Relaxed structures: amorphous Ge25Ga13Se62

A learned potential made each cell by melting and quenching, and DFT then relaxed it at 0 K.

A cell of the glass, with its volume free (Ga12Ge24Se60), relaxed in r2SCAN+rVV10:
96
Lattice="14.0065 0 0 0 14.0065 0 0 0 14.0065" pbc="T T T"
Ge 4.269 13.548 0.155
Se 3.891 8.124 0.69
Se 0.185 1.723 0.923
Ge 13.754 4.003 0.865
Se 2.763 11.924 1.051
Se 8.227 3.146 1.179
Se 10.946 9.311 1.291
Ge 10.545 2.91 1.472
Se 5.305 0.758 1.827
Se 1.764 5.11 1.779
Se 11.876 4.869 1.995
Se 6.28 10.784 2.024
Se 7.338 7.185 2.157
Se 5.107 4.415 2.401
Ge 4.971 6.807 2.365
Ge 7.437 4.846 2.631
Se 0.513 8.971 2.818
Ga 13.559 1.247 3.141
Ge 9.322 9.734 3.084
Ga 5.905 12.889 3.177
Se 11.099 1.458 3.337
Ga 1.692 6.998 3.452
Se 8.147 13.632 3.717
Se 0.573 13.218 3.869
Se 10.657 7.813 4.289
Se 11.03 11.509 4.328
Se 8.871 4.391 4.437
Se 3.858 7.397 4.375
Se 4.296 12.133 4.78
Ge 11.677 3.493 5.049
Se 0.196 2.61 5.098
Ge 0.042 9.104 5.105
Se 0.261 6.529 5.443
Ga 9.002 12.213 5.487
Ge 8.056 1.434 5.579
Ga 9.107 6.477 5.647
Ge 11.69 9.569 5.572
Se 5.577 1.756 5.66
Ge 0.451 0.342 5.915
Se 6.942 7.212 6.103
Se 3.606 4.525 6.247
Se 7.624 10.487 6.305
Se 1.347 10.557 6.358
Ge 4.625 13.77 6.392
Se 11.054 2.12 7.044
Se 10.893 5.86 7.18
Ge 1.793 5.752 7.252
Se 2.465 0.566 7.399
Se 8.919 13.744 7.433
Se 12.958 13.573 7.541
Ga 13.516 11.223 7.754
Se 7.596 3.912 7.928
Se 11.513 9.864 7.862
Ge 3.041 2.967 7.969
Ge 9.987 3.9 8.082
Ge 7.371 12.026 8.076
Ga 7.226 6.448 8.293
Se 2.315 7.772 8.361
Se 5.191 12.826 8.495
Se 0.972 3.998 8.644
Se 5.111 6.071 9.391
Se 8.802 7.528 9.682
Se 4.432 2.29 9.772
Ga 6.137 3.969 9.941
Se 0.438 11.319 10.041
Se 13.112 6.866 10.094
Se 7.979 11.077 10.127
Se 10.765 3.849 10.354
Ge 1.34 7.55 10.531
Se 11.353 13.553 10.615
Se 4.143 9.612 10.829
Se 7.795 0.91 10.927
Ga 9.35 5.8 11.117
Ga 9.148 12.905 11.14
Se 11.198 9.643 11.482
Ge 1.867 9.818 11.453
Se 2.136 13.517 11.461
Ga 12.471 11.679 11.562
Ge 4.927 7.381 11.708
Ge 9.191 2.521 11.8
Se 2.742 5.964 11.793
Se 7.501 4.327 11.999
Ge 12.736 6.433 12.413
Se 13.756 4.285 12.547
Se 5.563 12.487 12.459
Se 3.084 1.127 12.912
Se 7.659 9.144 13.018
Se 10.477 6.384 13.125
Ge 1.506 11.809 13.082
Se 10.92 1.804 13.375
Ge 9.863 10.015 13.358
Se 13.941 7.98 13.748
Se 9.174 12.368 13.652
Se 13.309 11.966 13.795
Ge 6.971 11.259 13.856
Ga 2.017 6.783 13.982

A cell of the glass, with its volume free (Ga14Ge25Se62), relaxed in r2SCAN+rVV10:
101
Lattice="14.1611 0 0 0 14.1611 0 0 0 14.1611" pbc="T T T"
Se 9.072 3.764 0.055
Ge 12.46 5.892 0.169
Se 5.293 5.596 0.307
Ge 5.53 7.93 0.481
Ga 0.15 2.524 0.666
Ge 0.722 6.014 0.822
Se 3.407 0.328 0.949
Se 3.413 8.954 0.874
Se 1.954 4.007 1.173
Se 7.963 0.742 1.259
Se 12.269 3.68 1.332
Ga 1.548 13.096 1.34
Ga 6.987 4.247 1.399
Se 11.176 7.435 1.415
Se 5.51 12.242 1.635
Ge 12.112 13.883 2.049
Se 5.305 2.71 2.224
Se 12.333 11.543 2.155
Se 7.133 8.507 2.268
Se 0.096 0.716 2.379
Ge 6.769 10.812 3.032
Se 8.226 5.37 3.108
Se 0.336 6.617 3.183
Se 1.922 11.617 3.197
Ge 8.745 13.823 3.16
Se 9.027 11.455 3.334
Ge 13.713 4.131 3.54
Ga 12.024 7.026 3.581
Ge 4.126 12.237 3.575
Se 10.829 0.683 3.725
Ga 6.486 6.797 4.048
Se 4.14 6.439 4.185
Ge 5.817 1.757 4.29
Se 3.773 0.343 4.629
Se 11.447 4.898 4.579
Se 5.376 10.754 4.95
Se 11.223 8.895 5.011
Se 7.553 0.359 5.082
Ge 8.414 4.614 5.625
Se 6.032 3.457 5.987
Se 1.988 3.812 5.955
Ge 4.056 4.945 6.011
Se 0.562 10.431 5.963
Se 7.511 6.895 6.194
Se 14.113 6.815 6.459
Ge 13.064 8.903 6.613
Se 1.008 0.134 6.732
Se 11.85 12.785 6.661
Ga 12.316 5.247 6.867
Ge 3.292 13.791 7.097
Ge 9.766 8.245 7.23
Se 8.583 10.662 7.274
Ge 14.043 12.265 7.366
Se 12.87 3.01 7.569
Se 3.754 11.566 7.566
Se 4.869 1.144 8.012
Se 9.123 2.075 8.076
Ga 2.026 4.359 8.336
Se 4.2 5.407 8.332
Ga 10.782 11.378 8.25
Se 10.577 5.673 8.472
Se 2.034 8.594 8.52
Se 11.931 9.249 8.68
Ge 10.912 3.31 8.887
Se 5.772 8.408 8.911
Ge 7.408 10.045 9.35
Ga 2.3 10.819 9.39
Ge 8.453 14.148 9.355
Se 1.596 2.334 9.603
Se 0.308 5.48 9.719
Se 0.203 11.947 9.667
Se 6.504 12.108 10.007
Ga 3.811 1.481 10.1
Se 10.541 12.778 10.218
Ge 1.528 7.36 10.394
Se 9.109 8.989 10.603
Se 8.032 4.922 10.934
Ga 4.907 8.562 11.132
Se 3.227 13.541 11.136
Se 11.276 2.624 11.165
Se 3.405 10.388 11.555
Ge 1.704 3.693 11.739
Se 3.498 6.541 11.734
Ga 9.793 11.001 11.744
Se 7.944 0.891 11.793
Ge 9.029 3.06 11.876
Se 4.288 2.767 12.104
Se 11.515 6.036 12.229
Se 0.501 8.5 12.211
Ge 5.194 12.091 12.155
Se 11.851 10.112 12.61
Se 0.458 1.58 12.665
Se 6.658 8.738 12.765
Ga 2.856 0.949 12.932
Ge 9.047 6.131 12.97
Se 8.366 11.579 13.532
Se 0.751 12.031 13.521
Ge 2.164 7.504 13.597
Ga 9.063 13.782 13.652
Se 11.583 14.109 13.813
Ge 12.641 11.792 13.954

A cell of the glass, with its volume free (Ga12Ge25Se61), relaxed in r2SCAN+rVV10:
98
Lattice="14.0158 0 0 0 14.0158 0 0 0 14.0158" pbc="T T T"
Se 9.008 9.257 0.004
Se 3.092 12.673 0.085
Se 9.586 0.447 0.159
Se 13.13 1.741 0.24
Se 2.815 2.559 0.165
Se 10.83 4.034 0.527
Ga 7.234 0.496 0.698
Se 5.373 5.383 0.872
Se 8.857 5.414 0.906
Se 4.955 9.313 0.859
Se 0.474 10.733 0.855
Se 12.226 7.468 1.273
Se 6.648 12.228 1.339
Ga 9.891 7.594 1.65
Ga 12.614 9.703 1.904
Se 6.114 2.043 2.133
Ga 4.476 7.296 2.07
Se 2.109 7.297 2.407
Se 0.296 4.197 2.504
Se 10.686 11.112 2.54
Ge 3.888 13.124 2.501
Ge 12.827 13.547 2.722
Ge 7.395 9.047 3.087
Se 11.563 1.886 3.185
Se 3.263 10.645 3.248
Se 1.353 13.639 3.522
Ge 1.961 5.371 3.709
Se 9.249 7.686 3.898
Se 8.711 13.789 3.883
Se 3.888 4.06 4.124
Ge 6.996 1.362 4.199
Ge 13.071 3.36 4.294
Se 5.567 7.579 4.256
Se 13.578 9.77 4.289
Ge 1.397 11.472 4.498
Se 6.829 10.979 4.793
Ge 11.461 10.964 4.773
Se 7.703 3.524 4.903
Ga 10.525 0.766 5.046
Se 11.686 5.177 4.972
Ga 4.751 9.747 5.03
Se 12.339 13.131 5.346
Se 5.271 0.459 5.603
Se 0.151 2.193 5.981
Se 1.472 6.135 5.957
Ga 3.714 4.963 6.302
Se 10.423 9.951 6.595
Ga 8.192 10.897 6.786
Ge 1.833 11.147 6.91
Ge 8.315 3.203 7.142
Ge 11.254 4.38 7.144
Se 3.669 9.718 7.147
Se 10.474 1.998 7.19
Ga 0.702 4.158 7.238
Se 8.685 13.172 7.487
Ge 6.563 0.146 7.593
Se 5.222 6.081 7.762
Se 9.177 5.256 7.917
Se 1.623 13.301 7.971
Se 2.87 3.334 8.055
Se 0.122 10.01 8.107
Se 7.194 9.701 8.63
Se 6.852 2.249 8.689
Se 12.934 4.783 8.709
Se 5.203 12.992 9.132
Se 11.904 13.041 9.219
Ge 3.605 5.272 9.33
Ge 0.063 12.07 9.279
Se 1.673 6.561 9.403
Ge 6.928 11.569 10.006
Se 10.481 9.366 10.056
Ge 2.354 8.621 10.682
Ge 10.678 11.566 10.71
Se 0.906 1.907 10.977
Se 11.238 2.562 11.17
Se 8.636 12.702 11.244
Se 4.443 4.185 11.271
Se 10.396 6.241 11.298
Se 1.199 12.149 11.377
Se 13.945 8.571 11.551
Se 6.657 7.129 11.702
Se 5.528 10.62 11.806
Ge 12.917 0.637 11.933
Se 7.714 3.366 12.157
Ga 11.905 4.658 12.334
Ge 3.178 0.858 12.438
Ge 11.084 8.564 12.357
Ga 8.406 5.625 12.529
Se 5.992 0.553 12.566
Ge 13.832 10.65 12.613
Ge 4.655 6.061 12.745
Se 0.12 5.226 12.789
Se 2.797 7.407 12.835
Se 11.661 11.629 12.897
Ge 9.69 2.444 13.004
Ge 0.775 2.983 13.096
Ga 6.734 8.918 13.392
Ge 5.356 12.451 13.406

A cell of the glass, with its volume free (Ga14Ge25Se63), relaxed in r2SCAN+rVV10:
102
Lattice="14.2004 0 0 0 14.2004 0 0 0 14.2004" pbc="T T T"
Ge 6.277 2.346 0.135
Se 6.476 10.168 0.252
Ga 12.814 6.56 0.431
Se 6.998 4.694 0.479
Se 2.724 10.243 0.465
Ge 4.107 12.41 0.848
Ga 11.384 12.535 0.765
Se 10.535 0.549 1.018
Ga 4.956 5.841 1.117
Se 13.118 8.899 1.053
Ga 8.427 10.54 1.63
Ga 4.736 9.631 1.739
Se 1.96 13.714 1.775
Se 13.128 5.005 2.198
Se 6.519 1.596 2.312
Se 3.309 4.354 2.289
Ge 1.797 11.223 2.641
Se 9.238 8.591 2.705
Ga 7.556 3.709 2.815
Se 8.162 12.604 2.826
Se 5.242 7.543 2.924
Ga 11.483 9.199 2.919
Se 11.982 11.64 2.94
Se 9.855 3.949 3.132
Se 1.375 7.961 3.185
Se 4.278 11.546 3.258
Ga 3.131 6.516 3.573
Ge 13.838 6.495 3.877
Ga 10.11 12.806 4.175
Se 0.515 2.584 4.398
Ge 4.381 3.791 4.389
Se 11.492 0.563 4.453
Se 6.438 4.838 4.628
Ga 9.886 2.215 4.758
Se 12.185 7.848 4.838
Se 4.274 1.53 4.999
Se 7.713 1.301 5.387
Ge 0.608 4.732 5.405
Se 6.674 10.026 5.377
Ge 2.065 1.493 5.829
Se 3.01 5.321 5.787
Se 13.227 11.302 5.801
Se 1.775 13.369 5.809
Se 9.896 12.067 6.483
Ge 7.632 11.717 6.708
Ge 3.071 10.089 6.931
Se 9.897 3.758 7.059
Ge 14.096 12.998 7.225
Se 6.038 13.484 7.23
Ge 7.855 2.615 7.319
Se 13.58 4.719 7.44
Se 8.301 6.955 7.407
Se 1.23 8.382 7.415
Ga 6.788 8.734 7.377
Se 4.442 8.039 7.61
Ge 13.622 9.845 7.618
Se 12.776 0.735 7.838
Se 2.257 2.294 8.035
Se 5.984 3.849 8.099
Se 11.62 8.692 8.087
Ge 14.167 2.618 8.47
Se 7.42 10.626 8.935
Ge 5.476 12.099 9.046
Se 8.596 1.103 9.143
Ga 7.241 5.704 9.1
Se 0.169 11.555 9.143
Se 3.318 11.384 9.197
Ge 10.393 3.243 9.644
Ge 3.836 7.504 9.896
Se 4.805 1.953 10.141
Se 2.766 5.4 10.058
Se 11.961 5.706 10.058
Ge 11.168 9.704 10.166
Se 10.643 11.99 10.293
Ge 0.663 7.196 10.629
Ge 6.913 1.067 10.815
Se 5.993 7.016 10.821
Se 0.106 2.699 10.864
Se 8.554 4.641 10.881
Se 9.193 8.628 10.903
Ge 12.683 13.231 10.882
Se 2.45 8.852 11.203
Ga 10.099 6.489 11.394
Se 6.008 13.015 11.355
Se 10.989 0.777 11.462
Se 12.951 9.292 11.667
Ge 12.947 4.435 11.798
Ge 4.048 0.452 11.864
Se 2.051 13.408 11.909
Ge 4.547 5.105 11.975
Se 7.955 1.401 12.935
Se 0.297 5.836 12.958
Se 11.261 3.813 13.398
Ge 11.81 1.513 13.524
Ga 11.387 9.18 13.536
Se 13.352 12.28 13.476
Se 3.674 6.738 13.603
Se 10.508 6.915 13.792
Se 9.881 11.052 13.782
Se 4.015 1.718 13.874
Ge 0.789 13.923 13.947
Se 14.107 1.891 14.123

A cell of the glass, with its volume free (Ga12Ge25Se61), relaxed in r2SCAN+rVV10:
98
Lattice="13.8899 0 0 0 13.8899 0 0 0 13.8899" pbc="T T T"
Se 4.757 10.617 0.142
Se 0.517 1.504 0.251
Ge 13.04 13.423 0.298
Se 6.996 1.745 0.465
Se 10.747 2.715 0.546
Ga 5.628 5.025 0.506
Se 0.302 11.316 0.464
Se 4.619 7.218 0.76
Se 3.591 3.674 1.083
Ga 10.213 11.422 1.305
Se 7.897 11.843 1.731
Ge 9.011 7.855 1.787
Ge 3.198 5.805 1.936
Se 10.699 6.199 1.997
Se 11.417 13.381 2.029
Se 7.431 4.863 2.065
Se 1.101 6.799 2.465
Se 2.753 12.793 2.506
Se 10.222 9.572 3.01
Se 7.245 6.99 3.094
Ge 12.032 7.772 3.344
Se 8.961 1.492 3.59
Se 5.111 2.081 3.736
Se 1.559 3.137 4.174
Se 4.206 5.908 4.191
Ga 2.18 11.254 4.243
Ga 4.078 13.732 4.232
Se 11.9 4.214 4.45
Ge 2.201 7.316 4.522
Se 5.79 12.06 4.459
Se 13.689 11.033 4.591
Se 3.473 9.296 4.682
Se 12.754 0.945 4.8
Ge 7.189 2.111 5.028
Ga 3.685 3.678 5.137
Ga 10.276 0.476 5.315
Se 7.807 4.409 5.514
Se 9.538 12.107 5.501
Ge 0.142 4.39 5.577
Ge 0.177 12.973 5.799
Ge 11.005 7.596 5.875
Se 2.582 13.033 6.147
Ga 10.195 4.057 6.184
Se 8.563 7.819 6.242
Ge 7.236 12.59 6.213
Se 0.848 6.566 6.338
Se 5.275 7.276 7.018
Se 6.95 0.911 7.064
Ge 12.727 1.576 7.162
Se 12.056 9.43 7.178
Se 10.332 1.89 7.406
Se 4.386 3.438 7.37
Ga 6.124 5.073 7.41
Se 11.094 5.772 7.684
Se 0.225 3.363 7.751
Ge 9.491 10.454 7.83
Se 13.24 13.322 8.017
Se 6.784 11.25 8.103
Ge 9.005 6.872 8.366
Se 2.421 9.179 8.374
Ge 4.041 7.536 9.028
Se 7.674 5.181 9.252
Se 10.279 12.214 9.376
Ga 11.831 8.797 9.464
Ge 8.033 12.979 9.558
Se 2.831 5.646 9.729
Se 13.354 6.941 9.949
Se 9.493 8.572 10.003
Ga 1.118 8.753 10.285
Se 1.7 1.138 10.405
Se 3.761 11.831 10.438
Se 5.504 1.498 10.544
Se 13.287 10.552 10.484
Se 12.486 3.22 10.717
Se 5.611 8.332 10.656
Se 9.035 2.03 11.182
Ga 5.277 13.211 11.749
Ge 13.69 1.531 11.837
Ga 4.174 9.805 11.838
Ge 3.449 2.326 11.95
Se 10.386 5.779 12.031
Se 7.46 12.219 11.969
Ge 2.023 12.934 11.979
Se 12.121 13.642 11.992
Se 6.244 4.842 12.099
Ge 6.916 2.617 12.218
Ge 2.927 6.09 12.213
Ge 12.759 6.339 12.23
Ge 10.673 3.457 12.268
Se 2.121 8.604 12.428
Ge 12.724 10.241 12.826
Se 10.543 11.106 12.854
Se 0.687 5.09 13.04
Se 3.798 0.22 13.411
Se 8.119 8.426 13.499
Ge 9.324 0.751 13.664
Se 12.493 8.129 13.788
Ge 7.078 10.58 13.832

A cell of the glass, with its volume free (Ga14Ge25Se63), relaxed in r2SCAN+rVV10:
102
Lattice="14.3835 0 0 0 14.3835 0 0 0 14.3835" pbc="T T T"
Se 11.247 3.089 0.247
Se 13.963 8.732 0.318
Se 2.75 10.751 0.544
Ge 8.58 10.829 0.857
Ge 5.268 5.523 1.027
Se 10.032 8.892 0.958
Se 6.401 9.881 1.125
Se 2.815 5.136 1.24
Se 2.215 0.138 1.308
Se 8.271 1.228 1.61
Ga 9.338 3.29 1.9
Se 8.5 5.516 1.969
Se 12.454 6.262 2.042
Ge 12.297 2.608 2.379
Se 12.777 0.313 2.457
Se 0.123 3.578 2.474
Se 9.431 12.066 2.623
Ge 0.628 1.092 2.754
Ge 3.027 6.439 3.148
Se 1.744 8.405 3.134
Ga 10.489 9.977 3.141
Se 5.369 7.029 3.227
Se 5.821 13.615 3.527
Ge 6.996 1.291 3.613
Se 5.439 3.084 3.565
Ge 10.502 5.898 3.662
Se 12.81 10 3.718
Ga 6.798 5.058 3.764
Se 10.739 3.23 4.006
Se 9.079 8.508 4.402
Ga 0.241 4.544 4.836
Se 1.496 1.247 4.913
Se 2.67 4.965 5.042
Se 5.651 10.339 4.969
Se 2.629 11.956 5.008
Ga 1.07 8.367 5.419
Se 13.551 6.681 5.508
Se 8.29 1.32 5.603
Ge 6.421 12.521 5.575
Se 8.053 5.286 5.769
Ge 12.891 10.836 5.917
Se 8.838 12.249 5.855
Se 13.098 13.212 5.877
Ge 1.114 13.479 5.907
Ga 8.971 9.817 6.332
Ge 2.711 6.992 6.604
Ge 7.455 3.227 6.751
Se 13.872 3.381 6.753
Se 5.049 6.988 6.939
Ge 5.477 9.322 7.137
Se 0.286 9.869 7.076
Se 5.118 3.037 7.233
Ga 3.512 12.235 7.268
Se 5.614 13.41 7.535
Se 11.13 10.288 7.583
Ge 13.984 5.582 7.663
Ga 9.886 12.345 8.076
Se 1.922 13.898 8.072
Se 7.607 9.136 8.159
Se 3.678 10.122 8.409
Se 9.023 3.216 8.523
Se 1.719 6.146 8.55
Se 10.707 0.152 8.572
Ge 13.411 0.045 9.019
Se 12.555 6.133 9.467
Ge 5.224 3.061 9.587
Se 0.765 3.106 9.966
Se 8.369 12.086 9.951
Se 13.716 12.234 9.985
Ge 7.561 3.232 10.343
Se 4.033 4.917 10.508
Se 4.012 1.219 10.579
Ga 9.5 14.134 10.648
Ge 13.424 4.424 10.931
Se 11.492 3.097 11.213
Ge 12.821 1.083 11.329
Se 7.882 5.306 11.339
Se 11.464 10.018 11.662
Se 7.973 1.348 11.808
Ge 2.443 3.106 11.838
Ga 9.104 10.63 11.82
Se 5.028 10.671 11.779
Se 8.036 8.527 12.033
Ga 12.533 12.186 12.008
Se 2.271 13.177 11.979
Ga 5.703 5.146 12.264
Se 11.089 14.088 12.512
Ga 5.481 1.136 12.564
Se 10.86 6.553 12.846
Se 14.317 5.147 13.039
Se 14.28 1.591 13.245
Ge 6.144 9.175 13.249
Ge 0.931 10.225 13.216
Ge 3.899 12.067 13.349
Se 4.753 7.163 13.403
Se 8.49 12.248 13.415
Ga 11.858 8.651 13.657
Se 5.559 3.231 13.756
Ge 0.893 13.927 13.759
Se 13.745 12.127 14.169
Se 5.285 13.812 14.234
Ge 12.24 5.365 14.263
